Relaxed surfaces of Al4SbAs3 (Pmn21)

Miller indices refer to the conventional cell with roughly a = 8.2 Å, b = 7.1 Å, c = 6.7 Å. A slab's termination, or an adsorbate's site, needn't be the most stable one. Unless it was free, the lattice is the bulk crystal's, which may come from another functional.

A (010) slab (16 Al, 12 As and 4 Sb atoms), relaxed in r2SCAN+rVV10:
32
Lattice="6.7195 0 0 0 8.1649 0 0 0 26.1288" pbc="T T F"
Sb 4.063 0 6.825
As 4.142 4.082 7.052
Al 6.472 0 7.695
Al 6.365 4.082 7.833
Al 3.462 2.115 8.324
Al 3.462 6.05 8.324
As 0.916 2.049 8.358
As 0.916 6.116 8.358
As 4.244 2.041 10.679
Al 6.714 1.951 10.682
As 4.244 6.123 10.679
Al 6.714 6.214 10.682
Al 3.369 0 11.732
As 0.901 0 11.85
Sb 0.906 4.082 11.918
Al 3.559 4.082 11.9
Al 0.2 0 14.229
Sb 4.266 0 14.211
As 4.261 4.082 14.279
Al 0.009 4.082 14.397
Al 3.355 2.131 15.447
Al 3.355 6.034 15.447
As 0.884 2.041 15.45
As 0.884 6.124 15.45
Al 0.103 1.967 17.805
As 4.276 2.034 17.771
As 4.276 6.131 17.771
Al 0.103 6.198 17.805
Al 3.005 0 18.296
Al 3.112 4.082 18.434
As 0.783 0 19.077
Sb 0.704 4.082 19.303

A (010) slab (16 Al, 12 As and 4 Sb atoms), relaxed in r2SCAN+rVV10:
32
Lattice="6.7195 0 0 0 8.1649 0 0 0 26.1641" pbc="T T F"
As 4.11 2.049 6.968
As 4.11 6.116 6.968
Al 6.324 1.941 7.724
Al 6.324 6.224 7.724
Al 3.439 0 8.163
As 0.913 0 8.343
Al 3.64 4.082 8.306
Sb 0.945 4.082 8.36
Al 0.178 0 10.733
Sb 4.242 0 10.704
As 4.248 4.082 10.737
Al 6.714 4.082 10.88
As 0.902 2.037 11.924
Al 3.376 2.142 11.947
Al 3.376 6.023 11.947
As 0.902 6.128 11.924
Al 0.016 1.941 14.217
As 4.261 2.046 14.24
As 4.261 6.119 14.24
Al 0.016 6.224 14.217
Al 3.354 0 15.284
As 0.888 0 15.427
Al 3.537 4.082 15.431
Sb 0.882 4.082 15.461
Sb 4.305 0 17.804
As 4.272 4.082 17.821
Al 0.28 0 17.858
Al 0.08 4.082 18.001
Al 2.964 2.142 18.44
Al 2.964 6.023 18.44
As 0.75 2.033 19.197
As 0.75 6.131 19.197

A (100) slab (16 Al, 12 As and 4 Sb atoms), relaxed in r2SCAN+rVV10 with the first 16 atoms held:
32
Lattice="6.7195 0 0 0 7.0605 0 0 0 28.6647" pbc="T T F"
Al 6.669 4.649 11.222
As 0.84 2.361 11.307
As 4.2 4.699 11.33
Al 3.309 2.412 11.415
As 4.202 1.224 13.36
Al 6.668 1.318 13.36
Sb 0.844 5.897 13.36
Al 3.492 5.924 13.36
Al 3.309 2.412 15.305
As 0.84 2.361 15.413
As 4.2 4.699 15.389
Al 6.669 4.649 15.497
Al 0.133 1.136 17.442
Sb 4.204 1.164 17.442
Al 3.308 5.742 17.442
As 0.842 5.836 17.442
As 0.758 2.268 7.105
As 4.137 4.837 7.088
Al 3.027 2.803 7.648
Al 6.387 4.301 7.761
Al 0.151 1.187 9.225
Al 3.316 5.7 9.237
As 0.831 5.853 9.237
Sb 4.205 1.131 9.27
As 0.856 2.383 19.461
As 4.214 4.675 19.48
Al 6.712 4.716 19.49
Al 3.343 2.364 19.661
Al 6.419 0.892 21.009
Al 3.203 6.295 21.006
As 4.164 1.316 21.718
Sb 0.788 5.728 21.833

A (110) slab (16 Al, 12 As and 4 Sb atoms), relaxed in r2SCAN+rVV10:
32
Lattice="6.7195 0 0 0 10.7943 0 0 0 24.0517" pbc="T T F"
Sb 0.819 2.45 6.802
As 4.208 10.666 7.435
Al 3.205 2.029 7.76
Al 6.471 0.424 8.025
As 0.814 6.203 8.237
Al 0.107 3.947 8.914
As 4.296 3.887 8.94
Al 3.036 5.96 9.012
Al 3.381 9.951 9.626
As 0.895 9.957 9.77
Al 0.039 7.64 10.043
As 4.266 7.694 10.187
As 0.91 3.05 11.112
Al 3.395 3.187 11.171
Al 0.203 0.71 11.581
Sb 4.257 0.723 11.593
Sb 0.897 6.983 12.459
Al 3.563 6.996 12.47
Al 0.036 4.52 12.881
As 4.27 4.656 12.94
As 0.907 0.012 13.864
Al 3.399 0.067 14.009
As 4.255 8.544 14.282
Al 0.022 8.55 14.425
Al 6.396 1.747 15.04
As 0.936 3.819 15.112
Al 3.467 3.76 15.138
As 4.174 1.503 15.815
Al 3.111 7.283 16.027
Al 6.565 5.677 16.292
As 0.848 7.835 16.617
Sb 4.179 5.256 17.249

A (120) slab (32 Al, 24 As and 8 Sb atoms), relaxed in r2SCAN+rVV10:
64
Lattice="6.7195 0 0 0 17.7909 0 0 0 26.6138" pbc="T T F"
As 4.201 1.391 6.966
As 0.853 3.822 7.234
Al 6.449 1.759 7.727
As 4.202 8.34 7.736
Al 3.116 3.304 7.887
Sb 0.826 11.004 7.871
Sb 4.102 15.318 8.302
Al 6.463 8.706 8.454
Al 3.226 10.327 8.673
Al 3.465 0.05 8.898
As 0.925 0.013 8.979
Al 6.511 15.653 9.149
Al 0.02 4.728 9.356
As 4.251 4.706 9.526
Al 3.375 7.023 9.632
As 0.889 7.007 9.775
Al 0.013 11.714 10.32
As 4.239 11.74 10.392
Al 3.391 14.064 10.526
As 0.89 14.038 10.594
As 4.253 0.93 11.093
Al 0.012 0.87 11.151
Sb 0.896 3.338 11.441
Al 3.555 3.29 11.459
Al 0.184 7.921 11.982
Sb 4.247 7.964 11.96
As 0.884 10.294 12.183
Al 3.358 10.43 12.294
As 4.243 14.963 12.673
Al 6.714 15.04 12.673
Al 3.374 17.263 12.872
As 0.904 17.304 12.983
As 4.263 4.234 13.631
Al 0.014 4.275 13.742
Al 3.354 6.498 13.941
As 0.883 6.575 13.94
Al 6.718 11.108 14.32
As 4.243 11.244 14.431
Al 3.544 13.618 14.631
Sb 0.887 13.574 14.654
Sb 4.256 0.41 15.173
Al 0.195 0.457 15.155
As 0.893 2.817 15.521
Al 3.372 2.877 15.463
As 4.249 7.5 16.02
Al 0.032 7.474 16.088
As 0.879 9.798 16.222
Al 3.372 9.824 16.293
As 4.249 14.531 16.839
Al 0.015 14.515 16.981
As 0.892 16.832 17.088
Al 3.38 16.81 17.257
Al 3.151 5.885 17.464
As 4.285 3.734 17.635
Al 0.105 3.698 17.715
Al 6.585 11.211 17.94
Al 3.104 12.832 18.16
Sb 0.743 6.22 18.312
Al 6.475 0.443 18.726
Sb 4.186 10.534 18.742
Al 3.089 1.989 18.887
As 0.842 13.198 18.878
As 4.213 17.716 19.38
As 0.841 2.357 19.648
